Relaxed surfaces of Sc2B3C (P6/mmm)

Miller indices refer to the conventional cell with roughly a = 6.1 Å, c = 3.5 Å. A slab's termination, or an adsorbate's site, needn't be the most stable one. Unless it was free, the lattice is the bulk crystal's, which may come from another functional.

A (20-21) slab (30 B, 10 C and 20 Sc atoms), relaxed in r2SCAN:
60
Lattice="6.0654 0 0 3.0327 8.8546 0 0 0 24.1509" pbc="T T F"
B 6.065 8.33 7.648
Sc 1.497 1.3 7.731
Sc 4.568 1.3 7.731
B 1.579 3.873 7.681
B 4.486 3.873 7.681
Sc 6.065 5.725 7.735
Sc 3.033 5.792 7.72
C 3.033 8.373 7.75
C 3.033 3.34 8.242
B 4.492 7.78 8.205
B 7.639 7.78 8.205
B 6.065 3.281 8.262
B 3.033 2.267 9.549
C 6.065 2.238 9.619
B 4.502 6.633 9.618
B 7.629 6.633 9.618
Sc 1.516 4.192 9.992
Sc 4.549 4.192 9.992
Sc 3.033 8.614 10.007
Sc 6.065 8.617 9.996
B 1.467 1.725 10.272
B 4.598 1.725 10.272
C 3.033 6.126 10.298
B 6.065 6.101 10.342
B 1.471 0.656 11.749
B 4.594 0.656 11.749
B 3.033 5.128 11.68
C 6.065 5.089 11.717
Sc 3.033 2.622 12.075
Sc 6.065 2.622 12.075
Sc 4.549 7.05 12.075
Sc 7.582 7.05 12.075
C 6.065 0.156 12.434
B 4.594 4.589 12.402
B 7.537 4.589 12.402
B 3.033 0.117 12.471
B 3.033 7.998 13.809
B 1.467 3.52 13.879
B 4.598 3.52 13.879
C 6.065 7.973 13.853
Sc 6.065 5.486 14.144
Sc 1.516 1.053 14.159
Sc 4.549 1.053 14.159
Sc 3.033 5.483 14.155
C 6.065 3.006 14.532
B 4.596 7.466 14.533
B 7.534 7.466 14.533
B 3.033 2.978 14.602
C 3.033 1.905 15.909
B 6.065 1.964 15.889
B 4.606 6.319 15.946
B 7.525 6.319 15.946
Sc 1.497 3.945 16.42
Sc 4.568 3.945 16.42
C 6.065 5.727 16.401
Sc 6.065 8.308 16.43
Sc 3.033 8.374 16.416
B 1.579 1.372 16.47
B 4.486 1.372 16.47
B 3.033 5.769 16.502

A (0001) slab (18 B, 6 C and 12 Sc atoms), relaxed in r2SCAN with the first 16 atoms held:
36
Lattice="6.0654 0 0 -3.0327 5.2528 0 0 0 25.5923" pbc="T T F"
Sc 0 0 11.014
Sc 3.033 0 11.014
Sc -1.516 2.626 11.014
Sc 1.516 2.626 11.014
B 1.564 0.903 12.796
B 4.501 0.903 12.796
B 0 1.806 12.796
C 3.033 1.751 12.796
B 3.033 3.447 12.796
C 0 3.502 12.796
B -1.469 4.35 12.796
B 1.469 4.35 12.796
Sc 0 0 14.578
Sc 3.033 0 14.578
Sc -1.516 2.626 14.578
Sc 1.516 2.626 14.578
Sc -1.516 2.626 7.582
Sc 1.516 2.626 7.582
B 1.582 0.892 9.248
B 4.483 0.892 9.248
B 0 1.794 9.249
B 3.033 3.459 9.249
B -1.45 4.36 9.248
B 1.45 4.36 9.248
C 3.033 1.747 9.285
C 0 3.505 9.285
C 3.033 1.737 16.305
C 0 3.516 16.305
B 1.56 0.942 16.367
B 4.505 0.942 16.367
B 0 1.85 16.372
B 3.033 3.403 16.372
B -1.472 4.311 16.367
B 1.472 4.311 16.367
Sc 0 0 18.019
Sc 3.033 0 18.006

A (21-31) slab (36 B, 12 C and 24 Sc atoms), relaxed in r2SCAN with the first 28 atoms held:
72
Lattice="7.035 0 0 0.9967 9.3063 0 0 0 25.063" pbc="T T F"
B 3.975 0.736 10.621
B 4.514 5.322 10.675
Sc 2.304 4.225 10.919
Sc 2.802 8.878 10.919
B 7.129 3.128 11.162
B 7.668 7.714 11.217
B 1.442 1.964 11.461
C 1.899 6.621 11.497
Sc 6.226 0.84 11.786
Sc 6.724 5.493 11.786
C 4.514 4.365 12.075
B 4.971 9.022 12.112
B 5.78 3.272 12.355
B 6.32 7.859 12.41
Sc 3.611 2.108 12.653
Sc 4.11 6.761 12.653
B 1.899 5.664 12.897
B 1.442 0.945 12.951
B 3.248 4.501 13.195
C 3.705 9.158 13.231
Sc 0.997 3.377 13.52
Sc 1.495 8.03 13.52
B 5.78 2.253 13.846
C 6.32 6.902 13.81
B 7.129 1.089 14.144
B 7.586 5.809 14.09
Sc 5.417 4.645 14.388
Sc 5.915 9.298 14.388
Sc 6.327 3.883 7.468
Sc 6.853 8.614 7.478
B 4.209 2.709 7.908
B 4.63 7.437 7.865
B 5.855 6.313 8.071
Sc 3.105 0.458 8.228
C 5.356 1.655 8.165
Sc 3.634 5.083 8.207
B 1.403 3.953 8.708
C 1.927 8.662 8.727
B 2.746 2.818 8.947
B 3.176 7.572 8.864
Sc 1.025 6.358 9.13
Sc 0.516 1.687 9.15
B 5.332 0.619 9.453
B 5.877 5.192 9.478
C 7.152 4.085 9.766
B 7.691 8.751 9.758
Sc 4.943 2.985 10.102
Sc 5.44 7.637 10.087
C 2.721 1.829 10.345
B 3.172 6.486 10.361
B 3.715 8.204 14.644
B 3.276 3.498 14.681
B 5.076 7.046 14.937
C 4.518 2.406 14.954
Sc 2.286 1.22 15.224
Sc 2.794 5.892 15.232
C 0.049 0.099 15.515
B 7.529 4.73 15.558
B 2.313 8.361 15.831
B 1.89 3.643 15.854
Sc 6.785 2.515 16.267
Sc 7.264 7.1 16.292
B 4.591 1.401 16.4
B 5.109 5.958 16.425
B 5.838 0.204 16.523
C 6.238 4.812 16.504
C 2.186 2.655 16.997
Sc 4.169 3.867 17.088
B 2.638 7.351 17.108
Sc 4.683 8.498 17.089
B 3.165 1.696 17.329
B 3.746 6.322 17.362

A (11-21) slab (30 B, 10 C and 20 Sc atoms), relaxed in r2SCAN with the first 24 atoms held:
60
Lattice="7.035 0 0 -0.809 6.9884 0 0 0 25.3301" pbc="T T F"
Sc 0.498 0.559 10.915
Sc 3.611 4.054 10.915
B 5.863 5.223 10.878
B 4.514 6.424 10.878
B 2.709 1.683 10.951
B 1.36 2.884 10.951
C 2.709 0.408 12.069
Sc 4.919 1.573 12.069
C 0.094 2.737 12.069
B 5.863 3.865 12.069
Sc 0.997 5.067 12.069
B 3.166 6.268 12.069
B 1.442 0.261 13.188
B 0.094 1.463 13.188
Sc 2.304 2.586 13.224
Sc 5.417 6.08 13.224
B 4.514 3.709 13.261
B 3.166 4.911 13.261
Sc 3.611 0.105 14.379
B 5.78 1.307 14.379
C 4.514 2.435 14.379
Sc -0.311 3.599 14.379
C 1.899 4.764 14.379
B 0.633 5.892 14.379
Sc 4.475 1.071 7.423
Sc 0.55 4.568 7.423
B 6.595 2.354 7.655
C 5.465 3.38 7.704
C 2.729 5.817 7.704
B 1.58 6.822 7.655
Sc 1.792 2.012 8.522
Sc 4.896 5.496 8.502
B 6.595 0.863 8.632
B 4.089 3.219 8.564
B 2.728 4.432 8.564
B 0.099 6.651 8.632
C 5.327 0.726 9.771
B 4.062 1.844 9.761
B 1.365 4.247 9.761
C 0.108 5.375 9.771
Sc 6.24 3.045 9.853
Sc 2.307 6.549 9.853
Sc 0.982 1.102 15.473
B 3.241 2.273 15.503
B 1.886 3.481 15.503
Sc 4.097 4.598 15.456
B 6.306 5.723 15.56
B 4.96 6.923 15.56
B 3.262 0.911 16.72
Sc 5.423 2.136 16.744
B 0.53 3.345 16.72
C 6.299 4.455 16.669
Sc 1.499 5.633 16.744
C 3.701 6.77 16.669
B 4.952 4.313 17.61
B 3.715 5.415 17.61
B 1.818 0.827 17.688
B 0.612 1.901 17.688
Sc 2.78 3.12 17.908
Sc 5.837 6.552 17.892

A (10-12) slab (42 B, 14 C and 28 Sc atoms), relaxed in r2SCAN:
84
Lattice="6.0654 0 0 0 11.0936 0 0 0 26.7131" pbc="T T F"
Sc 4.496 8.899 7.541
B 0.009 2.102 7.935
B 1.622 1.374 8.087
B 4.461 1.387 8.075
C 3.04 2.104 8.068
Sc 3.068 6.22 8.276
Sc 6.044 6.212 8.272
B 1.594 10.747 8.612
B 4.502 10.828 8.691
B 0.032 9.937 8.928
Sc 1.552 3.58 9
Sc 4.521 3.583 9.012
C 3.026 10.026 8.963
B 3.01 8.425 9.384
C 6.053 8.361 9.436
B 1.457 7.562 9.649
B 4.593 7.579 9.675
Sc 0.008 1.095 10.04
Sc 3.04 1.1 10.089
B 1.462 5.843 10.216
B 4.596 5.83 10.193
C 0.001 5.042 10.49
B 3.027 4.98 10.503
Sc 4.545 9.746 10.844
Sc 1.519 9.747 10.86
B 0.002 3.441 11.051
C 3.033 3.385 11.096
B 1.564 2.59 11.367
B 4.504 2.588 11.363
Sc 3.021 7.257 11.638
Sc 0 7.255 11.652
B 1.561 0.858 11.994
B 4.507 0.863 12.005
B -0.001 0.001 12.287
C 3.034 0.061 12.277
Sc 1.517 4.784 12.473
Sc 4.547 4.786 12.473
B 3.034 9.543 12.806
C 6.062 9.493 12.828
B 1.465 8.688 13.08
B 4.596 8.69 13.092
Sc 3.036 2.29 13.357
Sc 6.064 2.29 13.357
B 1.465 6.986 13.633
B 4.596 6.984 13.621
B 3.034 6.131 13.907
C 6.062 6.18 13.885
Sc 1.517 10.89 14.24
Sc 4.547 10.888 14.24
C 3.034 4.519 14.436
B -0.001 4.579 14.426
B 1.561 3.722 14.719
B 4.507 3.717 14.708
Sc 0 8.419 15.061
Sc 3.021 8.417 15.076
B 1.564 1.99 15.346
B 4.504 1.992 15.35
C 3.033 1.195 15.617
B 0.002 1.139 15.662
Sc 1.519 5.927 15.853
Sc 4.545 5.928 15.869
C 0.001 10.632 16.223
B 3.027 10.694 16.21
B 1.462 9.831 16.497
B 4.596 9.844 16.52
Sc 3.04 3.481 16.624
Sc 0.008 3.485 16.673
B 4.593 8.095 17.038
B 1.457 8.112 17.064
B 3.01 7.249 17.329
C 6.053 7.313 17.277
Sc 1.552 1 17.713
Sc 4.521 0.998 17.701
C 3.026 5.648 17.75
B 0.032 5.737 17.785
B 4.502 4.846 18.022
B 1.594 4.927 18.101
Sc 3.068 9.453 18.437
Sc 6.044 9.461 18.441
C 3.04 2.477 18.645
B 1.622 3.206 18.626
B 4.461 3.193 18.639
B 0.009 2.478 18.778
Sc 4.496 6.775 19.172

A (10-11) slab (24 B, 8 C and 16 Sc atoms), relaxed in r2SCAN with the first 20 atoms held:
48
Lattice="6.0654 0 0 3.0327 6.3478 0 0 0 26.2366" pbc="T T F"
C 3.033 4.451 10.891
B 6.065 4.496 10.86
B 4.501 3.749 11.367
B 7.629 3.749 11.367
Sc 4.549 6.176 11.874
Sc 7.582 6.176 11.874
B 1.564 2.254 12.381
B 4.501 2.254 12.381
B 6.065 1.507 12.888
C 3.033 1.553 12.857
Sc 3.033 4.002 13.349
Sc 6.065 4.002 13.349
B 3.033 0.15 13.809
C 6.065 0.104 13.84
B 4.501 5.75 14.316
B 7.629 5.75 14.316
Sc 1.516 1.829 14.823
Sc 4.549 1.829 14.823
B 4.501 4.256 15.33
B 7.629 4.256 15.33
Sc 3.033 0.212 7.479
Sc 6.065 0.17 7.481
B 6.065 2.461 8.129
C 3.033 2.436 8.241
B 1.571 1.778 8.471
B 4.495 1.778 8.471
Sc 4.521 4.151 8.848
Sc 7.61 4.151 8.848
B 1.558 0.23 9.431
B 4.507 0.23 9.431
B 3.033 5.841 9.927
C 6.065 5.882 9.878
Sc 6.065 1.984 10.441
Sc 3.033 1.984 10.459
C 3.033 3.55 15.792
B 6.065 3.509 15.871
Sc 3.033 6.022 16.22
Sc 6.065 6.031 16.26
C 6.065 2.097 16.771
B 3.033 2.157 16.771
B 1.452 1.398 17.241
B 4.613 1.398 17.241
Sc 4.528 3.81 17.936
Sc 7.603 3.81 17.936
B 4.455 6.197 18.18
B 7.675 6.197 18.18
C 3.033 5.466 18.389
B 6.065 5.496 18.503

A (10-12) slab (42 B, 14 C and 28 Sc atoms), relaxed in r2SCAN with the first 32 atoms held:
84
Lattice="6.0654 0 0 0 11.0936 0 0 0 26.4495" pbc="T T F"
B 0 3.428 11.089
C 3.033 3.376 11.106
B 1.564 2.573 11.379
B 4.501 2.573 11.379
Sc 0 7.264 11.669
Sc 3.033 7.264 11.669
B 1.564 0.862 11.959
B 4.501 0.862 11.959
B 0 0.007 12.249
C 3.033 0.059 12.231
Sc 1.516 4.777 12.513
Sc 4.549 4.777 12.513
C 0 9.495 12.794
B 3.033 9.547 12.776
B 1.469 8.692 13.066
B 4.597 8.692 13.066
Sc 0 2.29 13.357
Sc 3.033 2.29 13.357
B 1.469 6.982 13.647
B 4.597 6.982 13.647
B 3.033 6.127 13.937
C 0 6.179 13.919
Sc 1.516 10.897 14.2
Sc 4.549 10.897 14.2
C 3.033 4.521 14.482
B 0 4.573 14.464
B 1.564 3.718 14.754
B 4.501 3.718 14.754
Sc 0 8.409 15.044
Sc 3.033 8.409 15.044
B 1.564 2.007 15.334
B 4.501 2.007 15.334
Sc 1.513 8.766 7.502
Sc 4.552 8.766 7.502
B 0 2.133 7.936
B 1.611 1.402 8.067
B 4.454 1.402 8.067
C 3.033 2.129 8.071
Sc 0 6.171 8.242
Sc 3.033 6.209 8.243
B 1.573 10.812 8.622
B 4.492 10.812 8.622
B 0 9.976 8.906
C 3.033 10.014 8.91
Sc 1.548 3.57 9.05
Sc 4.517 3.57 9.05
C 0 8.355 9.41
B 3.033 8.41 9.392
B 1.467 7.544 9.653
B 4.598 7.544 9.653
Sc 0 1.109 10.034
Sc 3.033 1.098 10.069
B 1.467 5.821 10.221
B 4.599 5.821 10.221
C 0 5.033 10.522
B 3.033 4.98 10.54
Sc 1.514 9.744 10.826
Sc 4.551 9.744 10.826
C 3.033 1.204 15.611
B 0 1.15 15.662
Sc 1.522 5.929 15.857
Sc 4.544 5.929 15.857
C 0 10.639 16.207
B 3.033 10.7 16.196
B 1.464 9.837 16.468
B 4.602 9.837 16.468
Sc 0 3.529 16.745
Sc 3.033 3.483 16.651
B 1.474 8.089 17.004
B 4.591 8.089 17.004
C 0 7.308 17.22
B 3.033 7.238 17.306
Sc 1.549 0.972 17.731
Sc 4.516 0.972 17.731
C 3.033 5.66 17.758
B 0 5.791 17.782
B 1.598 4.942 18.058
B 4.467 4.942 18.058
Sc 0 9.346 18.381
Sc 3.033 9.401 18.359
B 1.62 3.192 18.629
B 4.446 3.192 18.629
C 3.033 2.471 18.66
B 0 2.478 18.805

A (11-22) slab (42 B, 14 C and 28 Sc atoms), relaxed in r2SCAN:
84
Lattice="7.035 0 0 0 10.5055 0 0 0 25.7034" pbc="T T F"
Sc 0.76 2.651 7.528
B 4.039 0.785 7.703
B 4.025 9.656 7.711
Sc 6.414 5.29 8.245
Sc 6.263 10.419 8.175
B 2.747 1.811 8.342
B 2.689 8.652 8.351
C 2.709 3.406 8.517
C 2.733 7.093 8.567
Sc 4.887 2.652 8.899
Sc 4.85 7.856 8.949
B 1.347 0.872 9.009
B 1.492 4.345 8.99
B 1.5 6.231 9.015
B 1.343 9.574 9.054
C 0.088 1.765 9.745
B 0.079 3.455 9.748
Sc 3.606 5.263 9.665
B 0.1 7.085 9.742
C 0.09 8.757 9.791
Sc 3.585 10.493 9.859
B 5.864 0.915 10.49
B 5.777 4.359 10.533
B 5.781 6.155 10.537
B 5.872 9.596 10.508
Sc 2.281 2.608 10.595
Sc 2.3 7.908 10.64
Sc 0.99 0.007 11.292
B 4.518 1.824 11.297
C 4.523 3.511 11.313
Sc 0.979 5.259 11.3
C 4.525 6.997 11.321
B 4.517 8.689 11.306
B 3.255 4.358 12.044
B 3.255 6.144 12.047
B 3.17 0.913 12.127
Sc 6.713 2.638 12.08
Sc 6.712 7.874 12.068
B 3.169 9.608 12.133
Sc 5.417 0.013 12.852
C 1.899 1.763 12.852
B 1.899 3.463 12.852
Sc 5.417 5.254 12.852
B 1.899 7.039 12.852
C 1.899 8.756 12.852
B 0.629 0.913 13.576
Sc 4.121 2.638 13.624
Sc 4.122 7.874 13.636
B 0.63 9.608 13.57
B 0.544 4.358 13.659
B 0.544 6.144 13.657
Sc 2.809 0.007 14.412
B 6.316 1.824 14.406
C 6.311 3.511 14.39
Sc 2.82 5.259 14.403
C 6.309 6.997 14.382
B 6.317 8.689 14.398
Sc 1.518 2.608 15.108
Sc 1.499 7.908 15.064
B 4.97 0.915 15.213
B 5.057 4.359 15.17
B 5.053 6.155 15.167
B 4.962 9.596 15.196
Sc 0.214 10.493 15.844
C 3.709 8.757 15.913
C 3.711 1.765 15.959
B 3.72 3.455 15.956
Sc 0.193 5.263 16.038
B 3.699 7.085 15.961
B 2.456 9.574 16.649
B 2.452 0.872 16.694
B 2.307 4.345 16.714
B 2.299 6.231 16.689
Sc 5.947 2.652 16.805
Sc 5.984 7.856 16.754
C 1.066 7.093 17.137
C 1.09 3.406 17.187
B 1.052 1.811 17.361
B 1.11 8.652 17.352
Sc 4.42 5.29 17.458
Sc 4.571 10.419 17.529
B 6.795 0.785 18
B 6.809 9.656 17.992
Sc 3.039 2.651 18.176

A (11-20) slab (24 B, 8 C and 16 Sc atoms), relaxed in r2SCAN with the first 24 atoms held:
48
Lattice="3.5641 0 0 0 10.5055 0 0 0 25.5622" pbc="T T F"
Sc 0 0 10.483
C 1.782 1.751 10.483
B 1.782 3.447 10.483
Sc 0 5.253 10.483
B 1.782 7.059 10.483
C 1.782 8.755 10.483
B 1.782 0.903 11.951
Sc 0 2.626 11.999
B 1.782 4.35 12.047
B 1.782 6.156 12.047
Sc 0 7.879 11.999
B 1.782 9.602 11.951
Sc 0 0 13.515
B 1.782 1.806 13.515
C 1.782 3.502 13.515
Sc 0 5.253 13.515
C 1.782 7.004 13.515
B 1.782 8.699 13.515
Sc 0 2.626 15.032
B 1.782 4.35 14.984
B 1.782 6.156 14.984
Sc 0 7.879 15.032
B 1.782 0.903 15.079
B 1.782 9.602 15.079
Sc 0 0 7.301
Sc 0 5.253 7.311
B 1.782 1.93 7.51
B 1.782 8.576 7.51
C 1.782 3.457 7.614
C 1.782 7.049 7.614
Sc 0 2.64 8.938
B 1.782 4.363 8.929
B 1.782 6.143 8.929
Sc 0 7.866 8.938
B 1.782 0.89 8.975
B 1.782 9.616 8.975
C 1.782 1.75 16.549
Sc 0 5.253 16.544
C 1.782 8.755 16.549
Sc 0 0 16.569
B 1.782 3.411 16.574
B 1.782 7.095 16.574
B 1.782 0.853 17.932
B 1.782 4.451 17.949
B 1.782 6.055 17.949
B 1.782 9.652 17.932
Sc 0 2.575 18.254
Sc 0 7.93 18.254

A (10-11) slab (24 B, 8 C and 16 Sc atoms), relaxed in r2SCAN:
48
Lattice="6.0654 0 0 3.0327 6.3478 0 0 0 26.6971" pbc="T T F"
Sc 7.545 4.449 7.533
B 1.604 0.206 8.165
B 4.514 0.289 8.17
B 3.057 5.859 8.543
C 6.071 5.952 8.546
Sc 6.096 1.952 8.826
Sc 3.041 2.001 8.854
C 3.031 4.446 9.422
B 6.036 4.488 9.365
B 4.495 3.735 9.85
B 7.625 3.745 9.856
Sc 7.581 6.159 10.445
Sc 4.546 6.171 10.47
B 1.561 2.239 10.872
B 4.498 2.258 10.887
B 6.06 1.508 11.397
C 3.033 1.556 11.367
Sc 3.029 3.991 11.865
Sc 6.058 3.99 11.856
B 3.031 0.151 12.347
C 6.061 0.108 12.374
B 4.497 5.753 12.851
B 7.626 5.753 12.855
Sc 1.511 1.832 13.348
Sc 4.544 1.826 13.349
B 4.497 4.253 13.846
B 7.626 4.253 13.842
C 3.028 3.55 14.323
B 6.064 3.507 14.351
Sc 3.029 6.015 14.832
Sc 6.058 6.016 14.841
C 6.066 2.102 15.33
B 3.028 2.15 15.3
B 1.465 1.4 15.81
B 4.594 1.419 15.825
Sc 4.546 3.835 16.227
Sc 7.581 3.847 16.252
B 4.495 6.271 16.847
B 7.625 6.261 16.841
B 6.036 5.518 17.332
C 3.031 5.56 17.275
Sc 6.074 1.657 17.843
Sc 3.064 1.706 17.871
B 3.057 4.147 18.154
C 6.071 4.054 18.151
B 7.547 3.369 18.527
B 4.637 3.452 18.532
Sc 7.545 5.556 19.164
